Relaxed point defects in Al8Sb3As5 (P-42m)

Each is one defect in a periodic cell, named by the atoms that it adds and removes. Nearby atoms may have rearranged, and its site needn't be the most stable one. Unless it was free, the lattice is the bulk crystal's, which may come from another functional.

One Al vacancy (Al31As20Sb12), relaxed in r2SCAN+rVV10:
63
Lattice="-11.7001 0 0 0 -11.7001 0 17.5502 17.5502 11.6981" pbc="T T T"
Sb -9.092 -9.094 0.021
Sb -5.936 -5.937 0.034
Sb -0.019 -5.876 0.003
Sb -2.819 -2.822 0.043
Sb -5.874 -0.022 0.003
Sb -11.3 -11.3 0.117
Al -7.46 -7.462 1.649
Al -4.392 -4.393 1.602
Al 1.45 -4.403 1.586
Al -4.401 1.447 1.585
Al -1.436 -7.331 1.675
Al -7.329 -1.438 1.675
Al -1.261 -1.263 1.662
As 2.857 0.027 2.895
As 0.028 2.856 2.896
As 2.88 -5.883 2.989
As -2.936 -5.84 2.989
As -5.839 -2.938 2.989
As 0.045 -2.9 2.989
As -2.898 0.042 2.989
As -5.88 2.877 2.989
Al -1.513 -4.31 4.349
Al -4.309 -1.515 4.35
Al 1.603 -1.489 4.341
Al 4.255 1.449 4.322
Al -1.486 1.6 4.342
Al 1.451 4.253 4.322
Al 4.315 -4.344 4.352
Al -4.341 4.312 4.352
As -2.913 -2.915 5.834
Sb 0.003 0 5.824
Sb 5.855 0.016 5.85
As 2.917 2.915 5.834
Sb 5.837 5.834 5.84
Sb 0.017 5.854 5.85
As 8.761 2.919 5.859
As 2.922 8.758 5.859
Al 1.523 1.52 7.318
Al 4.312 4.31 7.329
Al 10.193 4.304 7.31
Al 7.379 7.376 7.292
Al 4.306 10.19 7.31
Al 10.185 10.183 7.321
Al 7.369 1.539 7.366
Al 1.54 7.368 7.366
As 11.717 2.915 8.728
As 8.791 5.839 8.652
As 5.842 8.788 8.651
As 11.676 8.771 8.729
As 2.918 11.714 8.728
As 8.773 11.675 8.729
As 5.855 2.97 8.754
As 2.972 5.853 8.754
Al 13.173 4.404 10.104
Al 7.327 4.483 10.112
Al 4.485 7.326 10.111
Al 10.206 7.269 10.079
Al 7.272 10.204 10.079
Al 13.142 10.24 10.093
Al 10.242 13.14 10.093
Al 4.407 13.17 10.104
Sb 14.642 8.782 11.696
Sb 8.784 14.64 11.696
